Relaxed structures from a DFT study of interstitial Co at the Frank partial of interstitial type in Si (Fd-3m)

They can include metastable forms and reference structures, such as a clean host or a free molecule. Learned potentials proposed many of the starting structures, and made any amorphous part.

The defect in the dipole's cell (CoSi624, charge -1), relaxed in r2SCAN:
625
Lattice="20.0514 -20.3168 -0.0005 20.2121 20.3168 -0.0013 0 0 15.3992" pbc="T T T"
Si 25.355 -12.399 0.019
Si 18.644 -9.756 0.017
Si 14.112 -9.151 0.003
Si 20.893 -9.013 0.037
Si 14.133 -6.76 0.042
Si 25.584 6.764 0.047
Si 18.806 9.02 0.038
Si 25.596 9.162 0.003
Si 21.057 9.765 0.017
Si 14.334 12.407 0.023
Si 25.369 -10.057 0.055
Si 27.654 -9.53 0.098
Si 27.648 -7.151 0.112
Si 20.916 -6.663 0.076
Si 29.914 -6.574 0.118
Si 23.194 -5.981 0.095
Si 16.367 -5.891 0.065
Si 23.235 -3.606 0.133
Si 16.382 -3.512 0.116
Si 11.801 -2.803 0.119
Si 18.659 -2.736 0.125
Si 21.048 2.746 0.126
Si 27.904 2.806 0.123
Si 23.331 3.517 0.121
Si 16.458 3.607 0.137
Si 23.345 5.898 0.066
Si 16.502 5.983 0.098
Si 9.779 6.56 0.13
Si 18.783 6.669 0.076
Si 12.044 7.143 0.117
Si 12.04 9.524 0.099
Si 14.324 10.061 0.058
Si 29.926 -4.185 0.155
Si 25.52 -2.905 0.158
Si 18.711 -0.364 0.188
Si 20.986 0.374 0.186
Si 14.17 2.899 0.166
Si 9.759 4.164 0.175
Si 25.501 -0.484 0.265
Si 14.178 0.479 0.278
Si 11.917 -0.29 0.424
Si 27.753 0.278 0.393
Si 8.297 -1.338 1.472
Si 31.285 1.404 1.509
Si 6.009 -1.137 1.598
Si 33.587 1.177 1.637
Si 33.682 -1.085 1.697
Si 5.949 1.124 1.656
Si 3.838 1.953 1.741
Si 37.801 1.983 1.738
Si 22.08 18.346 1.734
Si 19.736 -19.147 1.754
Si 17.554 -15.991 1.839
Si 6.391 -4.769 1.84
Si 8.508 -3.633 1.84
Si 35.798 -1.929 1.755
Si 33.326 4.82 1.847
Si 22.132 16.003 1.835
Si 19.932 19.158 1.755
Si 24.115 -16.065 1.87
Si 19.75 -15.205 1.856
Si 26.441 -13.255 1.943
Si 13.091 -13.174 1.862
Si 19.748 -12.874 1.898
Si 15.269 -12.209 1.887
Si 21.982 -12.151 1.919
Si 15.273 -9.854 1.925
Si 10.808 -9.553 1.889
Si 17.501 -9.009 1.945
Si 10.863 -7.18 1.885
Si 33.319 -4.717 1.9
Si 35.614 -4.234 1.871
Si 31.214 3.719 1.9
Si 6.36 4.736 1.898
Si 28.827 7.238 1.862
Si 22.208 9.023 1.944
Si 28.891 9.609 1.882
Si 24.438 9.876 1.924
Si 17.707 12.156 1.919
Si 24.443 12.236 1.885
Si 19.943 12.882 1.897
Si 26.624 13.221 1.865
Si 13.246 13.27 1.946
Si 19.935 15.214 1.855
Si 28.74 -10.445 2.028
Si 22.002 -9.818 1.959
Si 24.277 -9.198 1.982
Si 30.998 -7.498 2.034
Si 24.293 -6.839 2.017
Si 17.517 -6.648 1.986
Si 26.571 -6.231 2.04
Si 12.979 -6.013 1.97
Si 19.778 -5.882 2.004
Si 12.971 -3.582 2.034
Si 19.81 -3.519 2.045
Si 15.23 -2.726 2.048
Si 19.894 3.527 2.046
Si 19.927 5.891 2.004
Si 26.743 6.005 1.975
Si 13.112 6.209 2.045
Si 22.193 6.66 1.985
Si 15.393 6.83 2.019
Si 8.694 7.493 2.039
Si 15.413 9.194 1.984
Si 17.69 9.82 1.959
Si 10.955 10.441 2.027
Si 26.599 -3.835 2.071
Si 28.874 -3.213 2.106
Si 22.096 -2.796 2.062
Si 22.123 -0.419 2.118
Si 17.574 0.426 2.122
Si 24.494 2.728 2.051
Si 17.604 2.802 2.065
Si 10.794 3.157 2.135
Si 26.769 3.558 2.063
Si 13.074 3.803 2.081
Si 15.308 -0.333 2.176
Si 24.388 0.331 2.171
Si 28.766 -0.806 2.346
Si 10.877 0.721 2.425
Si 8.825 -0.068 3.334
Si 30.73 0.036 3.309
Si 5.032 -1.929 3.546
Si 32.482 -1.547 3.628
Si 2.875 -1.162 3.649
Si 36.787 1.179 3.648
Si 7.15 1.595 3.576
Si 34.633 1.961 3.552
Co 30.42 2.297 3.613
Si 20.751 -18.344 3.683
Si 36.826 -1.136 3.669
Si 2.837 1.152 3.665
Si 18.914 18.357 3.683
Si 20.826 -16.002 3.777
Si 23.044 -15.266 3.798
Si 16.468 -15.218 3.773
Si 23.075 -12.953 3.841
Si 16.427 -12.896 3.81
Si 18.64 -12.097 3.827
Si 11.971 -10.178 3.817
Si 9.713 -6.533 3.802
Si 5.186 -4.218 3.755
Si 9.734 -4.146 3.788
Si 32.234 -3.851 3.822
Si 7.445 3.879 3.82
Si 34.513 4.25 3.763
Si 30.017 6.721 3.787
Si 32.165 7.793 3.795
Si 25.598 9.161 3.849
Si 27.748 10.25 3.816
Si 21.058 12.108 3.824
Si 27.796 12.613 3.794
Si 23.273 12.913 3.806
Si 16.614 12.963 3.84
Si 23.23 15.236 3.765
Si 16.638 15.278 3.796
Si 18.856 16.013 3.775
Si 25.355 -12.398 3.869
Si 25.37 -10.056 3.906
Si 18.643 -9.757 3.868
Si 14.125 -9.129 3.853
Si 20.891 -9.017 3.888
Si 14.14 -6.745 3.892
Si 20.912 -6.668 3.927
Si 23.189 -5.991 3.946
Si 16.372 -5.883 3.916
Si 28.02 2.671 3.925
Si 29.88 4.406 3.852
Si 23.346 5.896 3.911
Si 16.502 5.983 3.947
Si 18.783 6.669 3.925
Si 25.583 6.764 3.886
Si 18.806 9.02 3.887
Si 12.04 9.524 3.949
Si 21.057 9.766 3.865
Si 14.323 10.061 3.907
Si 14.334 12.406 3.869
Si 27.655 -9.528 3.95
Si 27.65 -7.148 3.964
Si 29.915 -6.567 3.975
Si 29.927 -4.174 4.013
Si 23.228 -3.62 3.984
Si 16.386 -3.507 3.966
Si 25.509 -2.931 4.007
Si 11.802 -2.803 3.969
Si 18.662 -2.734 3.975
Si 18.714 -0.363 4.039
Si 20.989 0.374 4.036
Si 21.049 2.746 3.974
Si 14.17 2.899 4.016
Si 23.332 3.514 3.962
Si 16.458 3.607 3.987
Si 9.758 4.164 4.026
Si 9.778 6.56 3.98
Si 12.043 7.143 3.967
Si 25.497 -0.526 4.116
Si 14.178 0.479 4.128
Si 27.76 0.203 4.233
Si 11.917 -0.29 4.275
Si 8.296 -1.338 5.322
Si 6.008 -1.137 5.449
Si 31.445 1.414 5.389
Si 33.723 -1.095 5.535
Si 5.949 1.124 5.506
Si 33.717 1.168 5.481
Si 19.734 -19.146 5.602
Si 35.83 -1.941 5.596
Si 3.838 1.952 5.591
Si 37.799 1.985 5.586
Si 22.08 18.346 5.583
Si 19.931 19.158 5.603
Si 24.115 -16.065 5.72
Si 17.558 -15.989 5.692
Si 19.753 -15.203 5.708
Si 13.087 -13.178 5.723
Si 19.75 -12.871 5.749
Si 15.266 -12.211 5.74
Si 10.811 -9.55 5.743
Si 10.865 -7.179 5.738
Si 6.391 -4.769 5.689
Si 33.323 -4.722 5.745
Si 35.62 -4.242 5.72
Si 8.508 -3.633 5.69
Si 31.185 3.71 5.676
Si 6.36 4.736 5.748
Si 33.303 4.815 5.684
Si 28.836 7.238 5.741
Si 28.899 9.61 5.744
Si 24.442 12.236 5.734
Si 19.944 12.881 5.745
Si 26.623 13.221 5.714
Si 19.936 15.214 5.703
Si 22.132 16.003 5.684
Si 26.441 -13.256 5.794
Si 21.986 -12.147 5.77
Si 15.271 -9.855 5.776
Si 22.006 -9.812 5.81
Si 24.283 -9.189 5.834
Si 17.5 -9.01 5.797
Si 17.517 -6.649 5.837
Si 12.98 -6.012 5.821
Si 26.795 3.538 5.814
Si 26.755 5.992 5.792
Si 22.193 6.659 5.83
Si 22.207 9.023 5.792
Si 15.413 9.194 5.833
Si 17.69 9.82 5.808
Si 24.438 9.876 5.769
Si 17.707 12.156 5.767
Si 13.248 13.266 5.793
Si 28.74 -10.445 5.878
Si 30.999 -7.498 5.886
Si 24.303 -6.827 5.868
Si 26.584 -6.213 5.893
Si 19.778 -5.882 5.856
Si 26.619 -3.809 5.926
Si 12.972 -3.581 5.885
Si 19.811 -3.519 5.896
Si 22.097 -2.796 5.912
Si 15.23 -2.726 5.899
Si 24.508 2.724 5.879
Si 17.604 2.802 5.914
Si 19.894 3.527 5.893
Si 13.074 3.802 5.931
Si 19.927 5.891 5.852
Si 13.112 6.209 5.895
Si 15.393 6.83 5.869
Si 8.694 7.493 5.89
Si 10.956 10.441 5.878
Si 28.899 -3.168 5.977
Si 22.127 -0.419 5.967
Si 15.308 -0.333 6.026
Si 24.393 0.33 6.011
Si 17.574 0.426 5.971
Si 10.794 3.157 5.985
Si 28.813 -0.737 6.246
Si 10.876 0.72 6.275
Si 8.823 -0.068 7.184
Si 30.843 0.088 7.183
Si 5.03 -1.929 7.396
Si 7.148 1.595 7.427
Si 34.669 1.961 7.43
Si 20.749 -18.344 7.534
Si 32.521 -1.571 7.45
Si 2.873 -1.162 7.5
Si 36.833 -1.138 7.52
Si 2.836 1.152 7.515
Si 36.815 1.178 7.513
Si 18.919 18.355 7.534
Si 20.828 -16.002 7.628
Si 23.046 -15.266 7.649
Si 16.46 -15.219 7.621
Si 5.185 -4.219 7.605
Si 9.732 -4.145 7.639
Si 29.953 4.174 7.631
Si 34.5 4.249 7.605
Si 29.989 6.562 7.646
Si 32.115 7.737 7.646
Si 27.793 12.616 7.646
Si 23.23 15.236 7.615
Si 16.641 15.275 7.648
Si 18.858 16.012 7.625
Si 23.076 -12.952 7.692
Si 16.428 -12.896 7.661
Si 25.356 -12.397 7.719
Si 18.641 -12.095 7.678
Si 11.955 -10.217 7.666
Si 18.646 -9.754 7.718
Si 14.112 -9.15 7.704
Si 20.895 -9.011 7.738
Si 14.133 -6.759 7.742
Si 9.712 -6.532 7.652
Si 32.243 -3.864 7.668
Si 7.445 3.879 7.67
Si 25.59 6.756 7.715
Si 18.806 9.02 7.736
Si 25.599 9.157 7.691
Si 21.057 9.765 7.713
Si 27.745 10.254 7.667
Si 21.057 12.107 7.674
Si 14.335 12.405 7.719
Si 23.272 12.912 7.655
Si 16.616 12.96 7.691
Si 25.372 -10.054 7.757
Si 27.657 -9.526 7.8
Si 27.653 -7.145 7.815
Si 20.919 -6.66 7.777
Si 29.918 -6.563 7.826
Si 23.198 -5.976 7.796
Si 16.367 -5.891 7.766
Si 23.241 -3.601 7.834
Si 16.383 -3.511 7.816
Si 11.801 -2.803 7.819
Si 18.66 -2.736 7.825
Si 21.054 2.746 7.817
Si 27.901 2.808 7.8
Si 23.339 3.514 7.796
Si 16.458 3.607 7.836
Si 23.349 5.896 7.754
Si 16.502 5.983 7.797
Si 9.779 6.559 7.83
Si 18.783 6.669 7.774
Si 12.044 7.142 7.817
Si 12.04 9.523 7.799
Si 14.324 10.06 7.756
Si 29.933 -4.169 7.868
Si 25.528 -2.896 7.859
Si 18.713 -0.364 7.888
Si 20.988 0.374 7.883
Si 14.171 2.899 7.865
Si 9.758 4.163 7.875
Si 25.522 -0.476 7.966
Si 14.177 0.479 7.978
Si 11.916 -0.29 8.124
Si 27.784 0.292 8.101
Si 8.294 -1.338 9.172
Si 31.376 1.36 9.177
Si 6.006 -1.137 9.299
Si 33.664 1.157 9.312
Si 35.833 -1.94 9.447
Si 33.724 -1.105 9.379
Si 5.945 1.124 9.357
Si 3.833 1.952 9.443
Si 37.813 1.985 9.449
Si 22.079 18.345 9.435
Si 19.745 -19.147 9.461
Si 17.555 -15.989 9.54
Si 6.389 -4.769 9.541
Si 8.507 -3.633 9.54
Si 31.178 3.658 9.537
Si 33.296 4.795 9.54
Si 22.132 16.002 9.535
Si 19.931 19.157 9.457
Si 24.116 -16.065 9.57
Si 19.751 -15.202 9.557
Si 26.442 -13.255 9.643
Si 13.072 -13.195 9.567
Si 19.751 -12.871 9.599
Si 15.256 -12.222 9.588
Si 21.986 -12.146 9.619
Si 15.267 -9.864 9.625
Si 10.806 -9.563 9.59
Si 17.496 -9.014 9.646
Si 10.861 -7.187 9.586
Si 33.326 -4.725 9.597
Si 35.622 -4.242 9.57
Si 6.361 4.736 9.598
Si 28.839 7.215 9.58
Si 22.208 9.022 9.64
Si 28.893 9.592 9.587
Si 24.44 9.872 9.615
Si 17.708 12.155 9.619
Si 24.442 12.233 9.582
Si 19.944 12.881 9.596
Si 26.622 13.222 9.566
Si 13.251 13.264 9.644
Si 19.936 15.213 9.554
Si 28.741 -10.444 9.728
Si 22.008 -9.811 9.66
Si 24.284 -9.186 9.683
Si 31.001 -7.497 9.736
Si 24.306 -6.823 9.717
Si 17.516 -6.652 9.686
Si 26.586 -6.207 9.742
Si 12.977 -6.019 9.67
Si 19.778 -5.882 9.705
Si 12.97 -3.585 9.734
Si 19.811 -3.518 9.745
Si 15.228 -2.728 9.748
Si 24.476 2.738 9.74
Si 19.897 3.527 9.74
Si 26.735 3.594 9.719
Si 19.929 5.891 9.701
Si 26.729 6.03 9.659
Si 13.113 6.208 9.745
Si 22.195 6.658 9.677
Si 15.393 6.83 9.719
Si 8.695 7.494 9.739
Si 15.414 9.194 9.684
Si 17.691 9.819 9.659
Si 10.957 10.441 9.727
Si 26.622 -3.8 9.775
Si 28.9 -3.155 9.825
Si 22.099 -2.792 9.761
Si 22.126 -0.415 9.815
Si 17.573 0.425 9.82
Si 17.605 2.802 9.763
Si 10.794 3.157 9.835
Si 13.074 3.802 9.781
Si 15.307 -0.334 9.875
Si 24.392 0.343 9.863
Si 28.814 -0.716 10.107
Si 10.877 0.72 10.124
Si 8.824 -0.067 11.033
Si 30.85 0.089 11.041
Si 5.028 -1.927 11.247
Si 32.522 -1.575 11.298
Si 7.149 1.595 11.275
Si 34.634 1.948 11.264
Si 20.749 -18.344 11.393
Si 2.871 -1.162 11.352
Si 36.826 -1.139 11.375
Si 2.835 1.152 11.371
Si 36.79 1.176 11.356
Si 18.914 18.356 11.387
Si 20.827 -16.002 11.477
Si 23.045 -15.266 11.497
Si 16.458 -15.223 11.47
Si 23.076 -12.952 11.541
Si 16.423 -12.9 11.509
Si 18.638 -12.097 11.526
Si 11.952 -10.222 11.516
Si 9.711 -6.536 11.501
Si 5.183 -4.216 11.455
Si 9.732 -4.147 11.488
Si 32.243 -3.866 11.519
Si 7.445 3.879 11.519
Si 29.961 4.17 11.492
Si 34.499 4.24 11.456
Si 29.986 6.56 11.495
Si 32.114 7.732 11.495
Si 25.592 9.166 11.548
Si 27.748 10.245 11.515
Si 21.058 12.106 11.524
Si 27.793 12.61 11.494
Si 23.273 12.91 11.505
Si 16.616 12.961 11.541
Si 23.229 15.234 11.465
Si 16.64 15.276 11.499
Si 18.857 16.012 11.476
Si 25.357 -12.397 11.569
Si 25.372 -10.054 11.605
Si 18.644 -9.756 11.567
Si 27.657 -9.525 11.649
Si 14.11 -9.154 11.552
Si 20.893 -9.011 11.587
Si 14.132 -6.762 11.591
Si 20.919 -6.661 11.626
Si 23.198 -5.976 11.645
Si 16.366 -5.893 11.615
Si 23.34 5.903 11.611
Si 16.503 5.983 11.647
Si 18.785 6.668 11.624
Si 25.575 6.772 11.585
Si 18.807 9.02 11.587
Si 12.041 9.522 11.648
Si 21.058 9.764 11.564
Si 14.324 10.06 11.607
Si 14.335 12.405 11.571
Si 27.653 -7.144 11.663
Si 29.917 -6.562 11.673
Si 29.932 -4.165 11.715
Si 23.24 -3.6 11.683
Si 16.382 -3.513 11.665
Si 25.526 -2.894 11.708
Si 11.801 -2.805 11.669
Si 18.659 -2.736 11.674
Si 18.711 -0.364 11.736
Si 20.986 0.375 11.733
Si 21.045 2.747 11.673
Si 27.897 2.817 11.66
Si 14.171 2.898 11.715
Si 23.325 3.522 11.662
Si 16.459 3.607 11.686
Si 9.758 4.163 11.725
Si 9.779 6.559 11.679
Si 12.044 7.141 11.666
Si 25.514 -0.472 11.817
Si 14.177 0.478 11.828
Si 11.916 -0.291 11.974
Si 27.772 0.298 11.954
Si 8.297 -1.338 13.021
Si 31.366 1.365 13.036
Si 6.009 -1.137 13.148
Si 33.707 -1.101 13.238
Si 5.951 1.124 13.207
Si 33.653 1.161 13.17
Si 19.724 -19.147 13.311
Si 35.819 -1.937 13.302
Si 3.841 1.953 13.292
Si 37.785 1.981 13.299
Si 22.075 18.346 13.287
Si 19.925 19.157 13.31
Si 24.115 -16.065 13.42
Si 17.555 -15.992 13.388
Si 19.751 -15.204 13.405
Si 13.072 -13.195 13.416
Si 19.749 -12.872 13.447
Si 15.256 -12.222 13.437
Si 10.807 -9.564 13.44
Si 10.861 -7.188 13.436
Si 6.389 -4.768 13.388
Si 35.618 -4.24 13.421
Si 8.507 -3.632 13.389
Si 31.181 3.663 13.402
Si 6.361 4.736 13.447
Si 33.298 4.796 13.391
Si 28.842 7.208 13.434
Si 28.894 9.588 13.44
Si 24.441 12.236 13.435
Si 19.944 12.881 13.446
Si 26.621 13.223 13.413
Si 19.935 15.214 13.405
Si 22.131 16.002 13.385
Si 26.442 -13.256 13.492
Si 21.985 -12.148 13.468
Si 15.266 -9.864 13.474
Si 22.006 -9.813 13.508
Si 24.282 -9.189 13.532
Si 17.496 -9.014 13.495
Si 17.515 -6.652 13.536
Si 12.977 -6.02 13.519
Si 33.322 -4.722 13.451
Si 26.73 6.03 13.515
Si 22.193 6.66 13.536
Si 22.206 9.023 13.494
Si 15.414 9.194 13.534
Si 17.691 9.82 13.509
Si 24.437 9.875 13.473
Si 17.707 12.156 13.47
Si 13.249 13.266 13.496
Si 28.74 -10.446 13.576
Si 31 -7.501 13.581
Si 24.303 -6.826 13.566
Si 26.583 -6.211 13.59
Si 19.777 -5.883 13.554
Si 26.617 -3.805 13.623
Si 12.97 -3.586 13.583
Si 19.809 -3.519 13.594
Si 22.096 -2.793 13.611
Si 15.229 -2.729 13.597
Si 24.478 2.737 13.596
Si 17.603 2.801 13.614
Si 19.894 3.527 13.596
Si 26.74 3.593 13.584
Si 13.074 3.802 13.63
Si 19.927 5.891 13.554
Si 13.113 6.209 13.594
Si 15.394 6.83 13.569
Si 8.694 7.493 13.588
Si 10.956 10.438 13.575
Si 28.895 -3.162 13.67
Si 22.12 -0.417 13.665
Si 15.307 -0.335 13.725
Si 24.384 0.341 13.714
Si 17.573 0.425 13.67
Si 10.795 3.157 13.684
Si 28.801 -0.723 13.945
Si 10.877 0.721 13.974
Si 8.826 -0.068 14.883
Si 30.813 0.106 14.902
Si 5.031 -1.929 15.095
Si 7.152 1.595 15.126
Si 34.604 1.948 15.134
Si 20.75 -18.345 15.233
Si 32.493 -1.559 15.158
Si 2.875 -1.162 15.199
Si 36.815 -1.137 15.23
Si 2.837 1.151 15.215
Si 36.767 1.177 15.215
Si 18.905 18.358 15.24
Si 20.826 -16.002 15.326
Si 23.044 -15.267 15.347
Si 16.462 -15.222 15.317
Si 9.712 -6.532 15.35
Si 5.185 -4.218 15.305
Si 9.732 -4.144 15.337
Si 34.504 4.244 15.305
Si 29.995 6.555 15.349
Si 32.117 7.736 15.344
Si 27.793 12.618 15.341
Si 23.23 15.236 15.315
Si 16.637 15.279 15.35
Si 18.855 16.013 15.326
Si 23.074 -12.954 15.39
Si 16.426 -12.898 15.357
Si 18.639 -12.097 15.375
Si 11.954 -10.218 15.366
Si 32.234 -3.857 15.371
Si 7.445 3.88 15.369
Si 29.978 4.159 15.377
Si 27.744 10.256 15.359
Si 21.058 12.107 15.375
Si 23.272 12.913 15.356
Si 16.614 12.964 15.392
